Computed properties of SbPTe3 (C2/m)

SbPTe3 was built from SbAsTe3 (C2/m; itself a constructed crystal) by replacing As by P.

Method
Structure relaxed by r2SCAN+D3(BJ) in the program VASP.

Computing times, on virtual CPUs of a shared Intel Xeon server
Method | k-points | One run
r2SCAN+D3(BJ) (VASP) | 8×8×3 | not given
r2SCAN+D3(BJ) (GPAW) | 8×8×3 | 7.9 min on 8 CPUs
MS0 (VASP) | 8×8×3 | not given
r2SCAN+rVV10 (VASP) | 8×8×3 | not given
HSE06+D3(BJ) (VASP) | 8×8×4 | not given
One run is the wall time to compute the 10-atom cell from scratch, at fixed geometry with those k-points, plus any analysis of its bands, orbitals and charges, which differs between methods. HSE06+D3(BJ) (VASP) takes its exact exchange from every second k-point along each axis.

The formation energy's elemental references include orthorhombic P. The density of states is a broadened average over interpolated bands, and can be 20% or more from the value at the Fermi level itself.

Structure
The crystal is monoclinic (C2/m). Its primitive cell in JSON:
{"lattice_angstrom": [[7.2896, -2.0402, 0.1972], [7.2896, 2.0402, 0.1972], [-1.554, 0.0, 10.1867]], "species": ["P", "P", "Sb", "Sb", "Te", "Te", "Te", "Te", "Te", "Te"], "fractional": [[0.3793, 0.3793, 0.5619], [0.6207, 0.6207, 0.4381], [0.1985, 0.1985, 0.1418], [0.8015, 0.8015, 0.8582], [0.0334, 0.0334, 0.3084], [0.9666, 0.9666, 0.6916], [0.2237, 0.2237, 0.6481], [0.7763, 0.7763, 0.3519], [0.3829, 0.3829, 0.0512], [0.6171, 0.6171, 0.9488]]}

Properties
Method | Formation energy (eV/atom) | Volume per atom (Å³) | Density of states at E_F (states/eV per atom)
r2SCAN+D3(BJ) | 0.047 | 30.42 | 0.06

It has no band gap in r2SCAN+D3(BJ), and the states at the Fermi level are mainly Te p.

Stability
In r2SCAN+D3(BJ) it is unstable against its elements.